TlSbI4 (Cmmm)

The formula and the starting structure were drawn at random, so another structure may well be more stable.

Method
We optimised the atoms and lattice with plane-wave PBEsol in VASP, keeping the symmetry. We then ran G0W0@PBE (ABINIT) on the result. For comparison we relaxed it with the machine-learned potential PET-OMAD-S.

Computing times, on virtual CPUs of a shared server
Method | k-points | One run
PBEsol (VASP) | 4×4×6 | not given
r2SCAN (VASP) | 4×4×6 | not given
PBE0@PBE (GPAW) | 2×2×3 | 50 s on 2 CPUs
G0W0@PBE (ABINIT) | 2×2×3 | not given
PET-OMAD-S | n/a | under 1 s on 1 CPU
One run is the wall time to compute the 6-atom cell from scratch, at fixed geometry with those k-points, plus any analysis of its bands, orbitals and charges, which differs between methods.

A machine-learned potential finds that this structure, once disturbed, distorts and gains at least 23 meV per atom. The G0W0@PBE k-mesh misses a band edge, which was reached by a step of 0.38 eV along the PBEsol bands. Spin-orbit coupling is left out of the properties listed below, though the crystal holds I and Tl. The formation energy's elemental references include the I2 molecule.

Properties
Property | Method and value
Band gap (eV) | PBEsol gives 0.46, G0W0@PBE gives 1.24
Formation energy (eV/atom) | PBEsol gives −0.566, PET-OMAD-S gives −0.522
Volume per atom (Å³) | PBEsol gives 44.43, PET-OMAD-S gives 44.73
Highest TO phonon at Γ (cm⁻¹) | PBEsol gives 148, PET-OMAD-S gives 142

In PBEsol the gap is indirect; the valence edge is mainly I p and Tl s. The hybrid PBE0@PBE in the program GPAW disagrees on the band gap, giving 1.73 eV.

Stability
At 0 K, PBEsol finds a vibration that is very soft or unstable.

Structure
The crystal is orthorhombic (Cmmm). Its primitive cell in JSON:
{"lattice_angstrom": [[5.4499, -5.5317, 0.0], [5.4499, 5.5317, 0.0], [0.0, 0.0, 4.4211]], "species": ["Sb", "I", "I", "I", "I", "Tl"], "fractional": [[0.5, 0.5, 0.0], [0.2268, 0.2268, 0.0], [0.3108, 0.6892, 0.5], [0.6892, 0.3108, 0.5], [0.7732, 0.7732, 0.0], [0.0, 0.0, 0.5]]}